Relaxed structures from a DFT study of S substituting for Ti at the metastable form of the coincidence interface of C54 TiSi2(001) with N-terminated TiN(111)

They can include metastable forms and reference structures, such as a clean host or a free molecule. Learned potentials proposed many of the starting structures, and made any amorphous part.

A slab (N76SSi80Ti96), relaxed in r2SCAN with the first 59 atoms held:
253
Lattice="11.873 4.1324 0 2.3153 12.3972 0 0 0 33.23" pbc="T T F"
Ti 6.681 12.847 12.448
Ti 1.513 0.639 12.522
Ti 5.979 2.877 12.541
Ti 7.616 5.262 12.514
Ti 4.733 5.464 12.549
Ti 12.098 7.407 12.549
Ti 9.21 7.651 12.517
Ti 6.356 7.856 12.505
Ti 3.435 8.077 12.505
Ti 7.928 10.238 12.548
Ti 5.11 10.427 12.481
Ti 3.102 3.053 12.57
Ti 10.534 5.026 12.566
Ti 1.791 5.681 12.616
Ti 10.799 10.035 12.579
Ti 2.23 10.663 12.608
Ti 12.423 12.433 12.615
Ti 9.538 12.677 12.582
Ti 11.206 15.053 12.567
N 4.486 2.087 13.59
N 1.609 2.26 13.645
N 10.602 6.675 13.614
N 7.726 6.929 13.596
N 1.984 7.333 13.628
N 6.113 4.529 13.705
N 6.452 9.472 13.668
N 5.291 12.108 13.702
N 9.004 4.4 13.827
N 9.258 9.31 13.815
N 3.703 9.65 13.781
N 10.833 11.763 13.75
N 7.948 11.984 13.769
N 2.391 12.278 13.806
N 9.711 14.342 13.759
N 12.093 9.033 13.856
N 12.606 14.183 13.867
N 3.217 4.712 14.22
N 4.814 7.095 14.188
Si 4.128 8.533 15.147
Ti 4.155 11.219 15.131
Si 6.618 12.36 15.052
Ti 9.077 11.016 15.167
Si 8.97 5.514 15.3
Ti 6.744 7.011 15.324
Ti 11.276 15.274 15.314
Si 1.839 1.852 15.378
Ti 4.311 2.91 15.352
Si 6.627 4.293 15.409
Si 4.253 5.746 15.351
Ti 11.431 7.12 15.373
Si 9.136 8.355 15.383
Si 6.536 9.832 15.397
Si 11.361 12.067 15.446
Si 13.204 13.62 15.448
Si 9.004 14.188 15.393
Si 11.645 4.557 15.455
Ti 1.834 7.019 15.526
Si 11.561 9.672 15.485
Si 1.997 4.238 15.583
N 4.492 2.131 6.512
N 1.606 2.35 6.519
N 8.991 4.295 6.523
N 6.107 4.516 6.523
N 3.222 4.738 6.53
N 10.604 6.695 6.522
N 7.722 6.906 6.512
N 4.834 7.121 6.518
N 1.954 7.342 6.543
N 12.217 9.093 6.538
N 9.342 9.304 6.518
N 6.456 9.517 6.503
N 3.566 9.732 6.517
N 10.96 11.694 6.539
N 8.079 11.915 6.509
N 5.188 12.133 6.5
N 2.306 12.348 6.519
N 12.568 14.083 6.536
N 9.697 14.304 6.526
Ti 2.987 1.401 7.331
Ti 11.981 5.747 7.349
Ti 9.1 5.964 7.343
Ti 6.218 6.186 7.342
Ti 7.836 8.576 7.332
Ti 4.951 8.792 7.333
Ti 9.45 10.969 7.347
Ti 6.569 11.188 7.317
Ti 3.688 11.401 7.332
Ti 8.185 13.583 7.337
Ti 7.484 3.576 7.351
Ti 4.6 3.795 7.351
Ti 1.721 4.011 7.361
Ti 3.334 6.402 7.363
Ti 10.717 8.356 7.354
Ti 2.071 9.008 7.37
Ti 12.329 10.752 7.383
Ti 11.067 13.358 7.368
Ti 12.682 15.75 7.355
N 1.493 0.676 8.874
N 5.998 2.849 8.876
N 3.106 3.077 8.881
N 10.494 5.024 8.886
N 7.62 5.236 8.879
N 4.72 5.457 8.894
N 1.838 5.677 8.906
N 12.101 7.426 8.885
N 9.222 7.636 8.881
N 6.335 7.842 8.867
N 3.453 8.063 8.886
N 10.834 10.031 8.91
N 7.962 10.245 8.867
N 5.07 10.464 8.858
N 2.19 10.673 8.89
N 12.447 12.419 8.912
N 9.58 12.639 8.891
N 6.693 12.863 8.865
N 11.199 15.027 8.9
Ti 4.495 2.158 10.019
Ti 1.605 2.348 10.042
Ti 9 4.295 10.035
Ti 10.61 6.686 10.037
Ti 7.712 6.893 10.024
Ti 4.83 7.116 10.023
Ti 9.339 9.3 10.03
Ti 6.451 9.513 10.016
Ti 3.571 9.724 10.036
Ti 8.079 11.912 10.008
Ti 5.183 12.124 9.985
Ti 9.697 14.316 10.037
Ti 6.108 4.52 10.07
Ti 3.228 4.74 10.069
Ti 1.955 7.326 10.096
Ti 12.222 9.089 10.064
Ti 10.96 11.697 10.091
Ti 2.311 12.332 10.059
Ti 12.585 14.076 10.069
N 6.578 11.177 11.228
N 2.993 1.411 11.259
N 7.504 3.576 11.299
N 4.599 3.806 11.309
N 1.727 4.014 11.32
N 12.001 5.738 11.29
N 9.12 5.966 11.294
N 6.206 6.178 11.291
N 3.331 6.391 11.328
N 10.719 8.375 11.298
N 7.827 8.576 11.267
N 4.96 8.772 11.255
N 2.069 9.005 11.328
N 9.433 10.984 11.322
N 3.706 11.385 11.295
N 11.063 13.375 11.332
N 8.192 13.595 11.264
N 12.706 15.745 11.328
N 12.322 10.753 11.353
Ti 3.024 9.068 17.387
Ti 7.817 9.072 17.419
Si 7.787 11.813 17.406
Ti 10.165 13.2 17.441
Ti 5.477 13.256 17.371
Si 7.786 3.536 17.546
Ti 5.46 4.987 17.483
Ti 10.214 4.954 17.469
Si 7.913 6.369 17.541
Si 5.428 7.716 17.484
Si 10.207 10.433 17.538
Si 5.447 10.579 17.46
Si 3 11.784 17.47
Si 12.569 14.669 17.534
Si 5.508 2.248 17.579
Si 0.789 2.271 17.619
Si 3.118 3.59 17.595
Si 3.147 6.337 17.564
Si 10.187 7.665 17.582
Ti 12.629 9.09 17.653
Si 12.51 11.771 17.702
Si 3.125 2.196 19.647
Si 5.506 6.376 19.622
Si 3.02 7.739 19.632
Si 7.833 7.703 19.608
Ti 5.439 9.122 19.583
Si 3.104 10.475 19.611
Si 7.883 10.486 19.55
Si 10.15 11.813 19.648
Si 5.375 11.863 19.565
Ti 7.807 13.198 19.632
Ti 0.726 0.797 19.654
Si 0.701 3.541 19.749
Si 5.447 3.563 19.669
Si 10.169 3.577 19.659
Ti 7.856 4.949 19.661
Ti 3.104 4.976 19.7
Si 10.264 6.335 19.661
Ti 10.221 9.078 19.703
Ti 12.539 13.252 19.705
Si 10.219 14.607 19.666
Si 12.6 10.484 19.76
Ti 6.617 11.135 21.641
Ti 4.261 7.044 21.738
Si 6.676 8.419 21.682
Si 4.271 1.524 21.768
Ti 6.66 2.871 21.828
Si 9.062 4.247 21.799
Si 4.308 4.284 21.825
Si 6.643 5.629 21.754
Si 1.884 5.683 21.834
Si 11.425 5.651 21.812
Ti 9.037 7.016 21.775
Si 1.903 8.434 21.848
Si 4.217 9.777 21.75
Si 8.957 9.753 21.813
Ti 11.345 11.156 21.843
Si 4.288 12.535 21.785
Si 9.024 12.532 21.821
Ti 13.758 15.315 21.759
Ti 1.938 2.882 21.859
Si 11.401 8.435 21.881
Si 11.289 13.873 21.897
Si 6.592 12.386 23.702
Si 9.358 5.585 23.829
Si 4.329 5.716 23.837
Ti 6.61 7.054 23.833
Si 4.385 8.408 23.846
Si 6.637 9.715 23.809
Si 6.611 4.338 23.908
Si 1.816 4.374 23.907
Si 11.561 4.399 23.907
Si 8.848 8.359 23.926
Si 13.641 14.066 23.905
Ti 4.258 2.992 24.027
Ti 1.945 7.074 24.039
Ti 11.488 7.082 24.04
Si 11.511 9.753 24.008
Ti 4.271 11.139 23.982
Ti 8.925 11.058 24.04
Si 11.486 12.416 24.015
Si 8.629 13.766 24.007
Ti 11.362 15.321 24.048
Si 1.981 1.359 24.064
Si 8.094 5.113 25.719
Si 3.101 9.065 25.671
Si 3.033 5.224 25.821
Si 10.115 8.96 25.777
Si 9.885 12.744 25.752
Si 6.266 10.763 25.869
Ti 6.326 13.372 25.872
Si 2.132 2.893 25.959
Ti 5.629 5.514 25.996
Ti 12.383 13.583 26.016
Ti 6.824 2.842 26.051
Si 5.727 8.29 26.075
Si 7.981 7.426 26.158
S 9.239 3.323 26.657
Si 4.449 3.337 26.757

A slab (N76Si80Ti97, net moment 1.9 μB), relaxed in r2SCAN with the first 59 atoms held:
253
Lattice="11.873 4.1324 0 2.3153 12.3972 0 0 0 33.23" pbc="T T F"
Ti 6.681 12.847 12.448
Ti 1.513 0.639 12.522
Ti 5.979 2.877 12.541
Ti 7.616 5.262 12.514
Ti 4.733 5.464 12.549
Ti 12.098 7.407 12.549
Ti 9.21 7.651 12.517
Ti 6.356 7.856 12.505
Ti 3.435 8.077 12.505
Ti 7.928 10.238 12.548
Ti 5.11 10.427 12.481
Ti 3.102 3.053 12.57
Ti 10.534 5.026 12.566
Ti 1.791 5.681 12.616
Ti 10.799 10.035 12.579
Ti 2.23 10.663 12.608
Ti 12.423 12.433 12.615
Ti 9.538 12.677 12.582
Ti 11.206 15.053 12.567
N 4.486 2.087 13.59
N 1.609 2.26 13.645
N 10.602 6.675 13.614
N 7.726 6.929 13.596
N 1.984 7.333 13.628
N 6.113 4.529 13.705
N 6.452 9.472 13.668
N 5.291 12.108 13.702
N 9.004 4.4 13.827
N 9.258 9.31 13.815
N 3.703 9.65 13.781
N 10.833 11.763 13.75
N 7.948 11.984 13.769
N 2.391 12.278 13.806
N 9.711 14.342 13.759
N 12.093 9.033 13.856
N 12.606 14.183 13.867
N 3.217 4.712 14.22
N 4.814 7.095 14.188
Si 4.128 8.533 15.147
Ti 4.155 11.219 15.131
Si 6.618 12.36 15.052
Ti 9.077 11.016 15.167
Si 8.97 5.514 15.3
Ti 6.744 7.011 15.324
Ti 11.276 15.274 15.314
Si 1.839 1.852 15.378
Ti 4.311 2.91 15.352
Si 6.627 4.293 15.409
Si 4.253 5.746 15.351
Ti 11.431 7.12 15.373
Si 9.136 8.355 15.383
Si 6.536 9.832 15.397
Si 11.361 12.067 15.446
Si 13.204 13.62 15.448
Si 9.004 14.188 15.393
Si 11.645 4.557 15.455
Ti 1.834 7.019 15.526
Si 11.561 9.672 15.485
Si 1.997 4.238 15.583
N 4.492 2.131 6.512
N 1.606 2.35 6.52
N 8.991 4.295 6.523
N 6.107 4.516 6.523
N 3.222 4.738 6.53
N 10.604 6.695 6.522
N 7.722 6.906 6.512
N 4.834 7.121 6.518
N 1.954 7.342 6.543
N 12.217 9.093 6.538
N 9.342 9.304 6.518
N 6.456 9.517 6.503
N 3.566 9.732 6.517
N 10.96 11.694 6.539
N 8.079 11.915 6.509
N 5.188 12.133 6.5
N 2.306 12.348 6.519
N 12.568 14.083 6.536
N 9.697 14.304 6.526
Ti 2.987 1.401 7.331
Ti 11.981 5.747 7.349
Ti 9.1 5.964 7.343
Ti 6.218 6.186 7.342
Ti 7.836 8.576 7.332
Ti 4.951 8.792 7.333
Ti 9.45 10.969 7.347
Ti 6.569 11.188 7.317
Ti 3.688 11.401 7.332
Ti 8.185 13.583 7.337
Ti 7.484 3.575 7.351
Ti 4.6 3.794 7.351
Ti 1.721 4.011 7.361
Ti 3.334 6.402 7.363
Ti 10.717 8.356 7.354
Ti 2.071 9.008 7.37
Ti 12.329 10.752 7.383
Ti 11.067 13.358 7.368
Ti 12.682 15.75 7.355
N 1.493 0.676 8.874
N 5.998 2.849 8.875
N 3.106 3.077 8.881
N 10.494 5.024 8.886
N 7.62 5.236 8.88
N 4.72 5.457 8.894
N 1.838 5.677 8.906
N 12.101 7.426 8.885
N 9.222 7.636 8.881
N 6.335 7.842 8.867
N 3.453 8.063 8.886
N 10.834 10.031 8.91
N 7.962 10.245 8.868
N 5.07 10.464 8.858
N 2.19 10.673 8.89
N 12.447 12.419 8.912
N 9.58 12.639 8.891
N 6.693 12.863 8.865
N 11.199 15.027 8.9
Ti 4.495 2.157 10.019
Ti 1.605 2.348 10.042
Ti 9 4.295 10.035
Ti 10.61 6.686 10.037
Ti 7.712 6.892 10.024
Ti 4.83 7.116 10.023
Ti 9.339 9.3 10.03
Ti 6.451 9.513 10.016
Ti 3.571 9.724 10.036
Ti 8.079 11.912 10.008
Ti 5.182 12.124 9.986
Ti 9.697 14.315 10.037
Ti 6.108 4.52 10.07
Ti 3.228 4.74 10.069
Ti 1.956 7.326 10.096
Ti 12.222 9.089 10.064
Ti 10.96 11.697 10.091
Ti 2.311 12.332 10.06
Ti 12.584 14.076 10.069
N 6.578 11.177 11.228
N 2.993 1.411 11.259
N 7.504 3.576 11.299
N 4.599 3.806 11.309
N 1.727 4.014 11.32
N 12.001 5.738 11.29
N 9.12 5.966 11.294
N 6.206 6.178 11.291
N 3.331 6.391 11.328
N 10.719 8.375 11.298
N 7.827 8.576 11.267
N 4.96 8.772 11.255
N 2.069 9.005 11.328
N 9.433 10.984 11.322
N 3.706 11.385 11.295
N 11.063 13.375 11.332
N 8.192 13.594 11.264
N 12.706 15.745 11.328
N 12.322 10.753 11.353
Ti 3.024 9.067 17.384
Ti 7.818 9.07 17.424
Si 7.787 11.811 17.406
Ti 10.166 13.2 17.438
Ti 5.479 13.255 17.369
Si 7.787 3.54 17.544
Ti 5.461 4.988 17.483
Ti 10.215 4.957 17.47
Si 7.912 6.37 17.547
Si 5.426 7.718 17.484
Si 10.208 10.431 17.537
Si 5.447 10.575 17.46
Si 3.002 11.786 17.469
Si 12.569 14.673 17.53
Si 5.508 2.247 17.576
Si 0.79 2.271 17.622
Si 3.118 3.591 17.593
Si 3.148 6.338 17.563
Si 10.186 7.668 17.584
Ti 12.628 9.089 17.653
Si 12.509 11.768 17.698
Si 3.127 2.192 19.641
Si 5.505 6.38 19.619
Si 3.014 7.742 19.635
Si 7.838 7.699 19.625
Ti 5.446 9.12 19.59
Si 3.109 10.468 19.601
Si 7.89 10.486 19.553
Si 10.151 11.813 19.644
Si 5.384 11.863 19.56
Ti 7.81 13.198 19.631
Ti 0.719 0.796 19.657
Si 0.695 3.543 19.749
Si 5.441 3.564 19.665
Si 10.162 3.584 19.658
Ti 3.1 4.978 19.697
Ti 7.85 4.95 19.669
Si 10.251 6.342 19.664
Ti 10.223 9.081 19.708
Ti 12.545 13.255 19.696
Si 10.211 14.604 19.657
Si 12.6 10.488 19.757
Ti 6.626 11.132 21.64
Ti 4.265 7.051 21.729
Si 6.687 8.413 21.701
Ti 13.769 15.308 21.73
Si 4.281 1.52 21.769
Ti 1.95 2.89 21.844
Ti 6.647 2.878 21.815
Si 9.05 4.239 21.804
Si 4.309 4.302 21.823
Si 6.621 5.64 21.766
Si 1.887 5.7 21.827
Si 11.399 5.668 21.807
Ti 9.043 7.009 21.806
Si 4.225 9.776 21.75
Si 8.959 9.754 21.828
Ti 11.344 11.157 21.841
Si 4.305 12.529 21.763
Si 9.025 12.532 21.827
Si 11.403 8.441 21.892
Si 1.907 8.456 21.853
Si 11.287 13.858 21.852
Si 6.608 12.359 23.707
Si 11.704 4.404 23.85
Si 4.317 5.74 23.829
Si 4.413 8.403 23.844
Si 6.671 9.728 23.818
Si 1.776 4.381 23.89
Si 6.598 4.376 23.918
Si 9.308 5.554 23.893
Ti 6.653 7.043 23.882
Si 2.051 1.388 24.028
Ti 4.224 3.021 24.028
Ti 1.958 7.092 24.043
Ti 11.464 7.074 24.039
Si 8.874 8.375 23.951
Si 11.502 9.771 24.017
Ti 4.301 11.151 23.976
Si 11.534 12.431 24.002
Si 8.588 13.784 23.991
Si 13.631 14.227 23.958
Ti 11.238 15.236 24.013
Ti 8.958 11.075 24.069
Si 3.135 9.114 25.65
Si 9.967 12.957 25.722
Si 2.97 5.228 25.789
Si 10.144 8.952 25.796
Si 2.043 2.892 25.946
Ti 10.325 4.047 25.855
Si 8.03 5.131 25.904
Si 6.28 10.797 25.878
Ti 6.301 13.401 25.852
Ti 6.688 2.922 26.017
Ti 5.537 5.53 26.011
Ti 12.466 13.545 26.029
Si 5.737 8.349 26.073
Si 7.957 7.486 26.215
Si 4.352 3.369 26.766

A slab (N76SSi80Ti96, net moment 0.1 μB), relaxed in r2SCAN with the first 59 atoms held:
253
Lattice="11.873 4.1324 0 2.3153 12.3972 0 0 0 33.23" pbc="T T F"
Ti 6.681 12.847 12.448
Ti 1.513 0.639 12.522
Ti 5.979 2.877 12.541
Ti 7.616 5.262 12.514
Ti 4.733 5.464 12.549
Ti 12.098 7.407 12.549
Ti 9.21 7.651 12.517
Ti 6.356 7.856 12.505
Ti 3.435 8.077 12.505
Ti 7.928 10.238 12.548
Ti 5.11 10.427 12.481
Ti 3.102 3.053 12.57
Ti 10.534 5.026 12.566
Ti 1.791 5.681 12.616
Ti 10.799 10.035 12.579
Ti 2.23 10.663 12.608
Ti 12.423 12.433 12.615
Ti 9.538 12.677 12.582
Ti 11.206 15.053 12.567
N 4.486 2.087 13.59
N 1.609 2.26 13.645
N 10.602 6.675 13.614
N 7.726 6.929 13.596
N 1.984 7.333 13.628
N 6.113 4.529 13.705
N 6.452 9.472 13.668
N 5.291 12.108 13.702
N 9.004 4.4 13.827
N 9.258 9.31 13.815
N 3.703 9.65 13.781
N 10.833 11.763 13.75
N 7.948 11.984 13.769
N 2.391 12.278 13.806
N 9.711 14.342 13.759
N 12.093 9.033 13.856
N 12.606 14.183 13.867
N 3.217 4.712 14.22
N 4.814 7.095 14.188
Si 4.128 8.533 15.147
Ti 4.155 11.219 15.131
Si 6.618 12.36 15.052
Ti 9.077 11.016 15.167
Si 8.97 5.514 15.3
Ti 6.744 7.011 15.324
Ti 11.276 15.274 15.314
Si 1.839 1.852 15.378
Ti 4.311 2.91 15.352
Si 6.627 4.293 15.409
Si 4.253 5.746 15.351
Ti 11.431 7.12 15.373
Si 9.136 8.355 15.383
Si 6.536 9.832 15.397
Si 11.361 12.067 15.446
Si 13.204 13.62 15.448
Si 9.004 14.188 15.393
Si 11.645 4.557 15.455
Ti 1.834 7.019 15.526
Si 11.561 9.672 15.485
Si 1.997 4.238 15.583
N 4.492 2.131 6.512
N 1.606 2.35 6.52
N 8.991 4.295 6.523
N 6.107 4.516 6.523
N 3.222 4.738 6.53
N 10.604 6.695 6.522
N 7.722 6.906 6.512
N 4.834 7.121 6.518
N 1.954 7.342 6.543
N 12.217 9.093 6.538
N 9.342 9.304 6.518
N 6.456 9.517 6.503
N 3.566 9.732 6.517
N 10.96 11.694 6.539
N 8.079 11.915 6.509
N 5.188 12.133 6.5
N 2.306 12.348 6.519
N 12.568 14.083 6.536
N 9.697 14.304 6.526
Ti 2.987 1.401 7.331
Ti 11.981 5.747 7.349
Ti 9.1 5.964 7.343
Ti 6.218 6.186 7.341
Ti 7.836 8.576 7.332
Ti 4.951 8.792 7.333
Ti 9.45 10.969 7.347
Ti 6.569 11.188 7.317
Ti 3.688 11.401 7.332
Ti 8.185 13.583 7.337
Ti 7.484 3.575 7.351
Ti 4.6 3.794 7.351
Ti 1.721 4.011 7.361
Ti 3.334 6.402 7.363
Ti 10.717 8.356 7.354
Ti 2.071 9.008 7.37
Ti 12.329 10.752 7.383
Ti 11.067 13.358 7.368
Ti 12.682 15.75 7.355
N 1.493 0.676 8.874
N 5.998 2.849 8.876
N 3.106 3.077 8.881
N 10.495 5.024 8.886
N 7.62 5.236 8.879
N 4.72 5.457 8.894
N 1.838 5.677 8.906
N 12.101 7.426 8.886
N 9.222 7.636 8.881
N 6.335 7.842 8.867
N 3.453 8.063 8.886
N 10.834 10.031 8.911
N 7.962 10.245 8.867
N 5.07 10.464 8.858
N 2.19 10.673 8.89
N 12.447 12.419 8.912
N 9.579 12.639 8.891
N 6.693 12.863 8.865
N 11.199 15.027 8.9
Ti 4.495 2.157 10.019
Ti 1.605 2.348 10.043
Ti 9 4.295 10.035
Ti 10.61 6.686 10.038
Ti 7.711 6.892 10.023
Ti 4.83 7.116 10.023
Ti 9.339 9.3 10.03
Ti 6.45 9.513 10.016
Ti 3.571 9.724 10.036
Ti 8.079 11.912 10.008
Ti 5.182 12.124 9.986
Ti 9.697 14.315 10.037
Ti 6.108 4.52 10.07
Ti 3.227 4.74 10.069
Ti 1.956 7.326 10.096
Ti 12.222 9.088 10.064
Ti 10.96 11.697 10.091
Ti 2.311 12.333 10.059
Ti 12.584 14.076 10.069
N 6.578 11.177 11.229
N 2.993 1.411 11.26
N 7.504 3.576 11.299
N 4.599 3.806 11.309
N 1.727 4.014 11.32
N 12.001 5.738 11.29
N 9.12 5.966 11.294
N 6.206 6.178 11.291
N 3.331 6.391 11.327
N 10.719 8.376 11.299
N 7.827 8.576 11.267
N 4.96 8.772 11.256
N 2.068 9.005 11.328
N 9.433 10.984 11.323
N 3.706 11.385 11.295
N 11.063 13.375 11.332
N 8.192 13.595 11.264
N 12.706 15.745 11.328
N 12.322 10.753 11.353
Ti 3.022 9.056 17.387
Ti 7.817 9.076 17.431
Si 7.785 11.817 17.414
Ti 10.164 13.201 17.437
Ti 5.473 13.251 17.374
Si 7.783 3.539 17.548
Ti 5.461 4.988 17.488
Ti 10.213 4.954 17.456
Si 7.911 6.37 17.545
Si 5.424 7.719 17.487
Si 10.208 10.437 17.533
Si 5.45 10.572 17.468
Si 2.999 11.773 17.459
Si 12.566 14.664 17.525
Si 5.506 2.248 17.583
Si 0.788 2.276 17.611
Si 3.119 3.597 17.599
Si 3.148 6.33 17.575
Si 10.185 7.669 17.57
Ti 12.631 9.091 17.646
Si 12.507 11.766 17.699
Ti 0.727 0.786 19.626
Si 3.127 2.197 19.643
Si 10.154 3.585 19.625
Si 10.244 6.335 19.632
Si 5.5 6.395 19.625
Si 7.813 7.7 19.621
Ti 5.443 9.112 19.603
Si 3.121 10.462 19.588
Si 7.854 10.498 19.584
Si 5.385 11.846 19.576
Si 10.148 11.819 19.636
Ti 7.794 13.206 19.648
Si 0.7 3.543 19.729
Si 5.44 3.558 19.678
Ti 3.113 4.971 19.725
Ti 7.831 4.956 19.672
Si 3.038 7.722 19.651
Ti 10.211 9.084 19.686
Ti 12.556 13.245 19.698
Si 10.204 14.6 19.663
Si 12.617 10.483 19.758
Si 11.409 5.67 21.733
Si 6.671 8.401 21.722
Ti 6.589 11.157 21.72
Ti 13.728 15.257 21.686
Si 4.235 1.516 21.781
Ti 1.923 2.873 21.83
Ti 6.671 2.909 21.83
Si 9.098 4.279 21.773
Si 6.573 5.654 21.796
Ti 4.274 6.986 21.793
Ti 9.052 7.049 21.76
Si 11.407 8.477 21.839
Si 4.229 9.762 21.768
Si 8.96 9.791 21.777
Ti 11.353 11.171 21.83
Si 4.248 12.514 21.771
Si 9.04 12.573 21.803
Si 4.343 4.234 21.884
Si 1.893 5.659 21.866
Si 1.909 8.396 21.857
Si 11.308 13.864 21.858
Si 11.459 4.228 23.698
Si 7.181 4.497 23.837
Si 4.318 8.352 23.823
Si 6.769 9.741 23.796
Si 1.659 4.293 23.913
Si 4.178 5.579 23.946
Ti 11.354 7.09 23.928
Si 8.921 8.465 23.877
Si 6.566 12.527 23.869
Si 8.642 13.822 23.941
Si 13.68 14.019 23.866
Si 1.733 1.345 23.97
Si 9.21 5.668 23.955
Ti 6.745 7.085 23.983
Si 11.554 9.814 23.988
Ti 4.315 11.103 23.977
Ti 8.959 11.146 23.986
Si 11.566 12.446 24.026
Ti 11.421 15.299 23.98
Ti 4.034 2.836 24.075
Ti 1.987 7.043 24.096
S 5.979 5.336 25.492
Si 3.084 9.092 25.719
Si 10.073 9.353 25.738
Si 9.976 12.955 25.679
Si 2.814 4.946 25.837
Si 5.565 9.031 25.776
Si 1.399 2.731 25.931
Ti 6.696 3.01 25.919
Ti 11.12 5.162 25.872
Si 6.84 11.089 25.867
Si 9.396 7.073 25.955
Ti 5.401 13.208 26.031
Ti 12.399 13.827 26.051
Si 9.068 3.742 26.496
Si 3.997 3.052 26.673
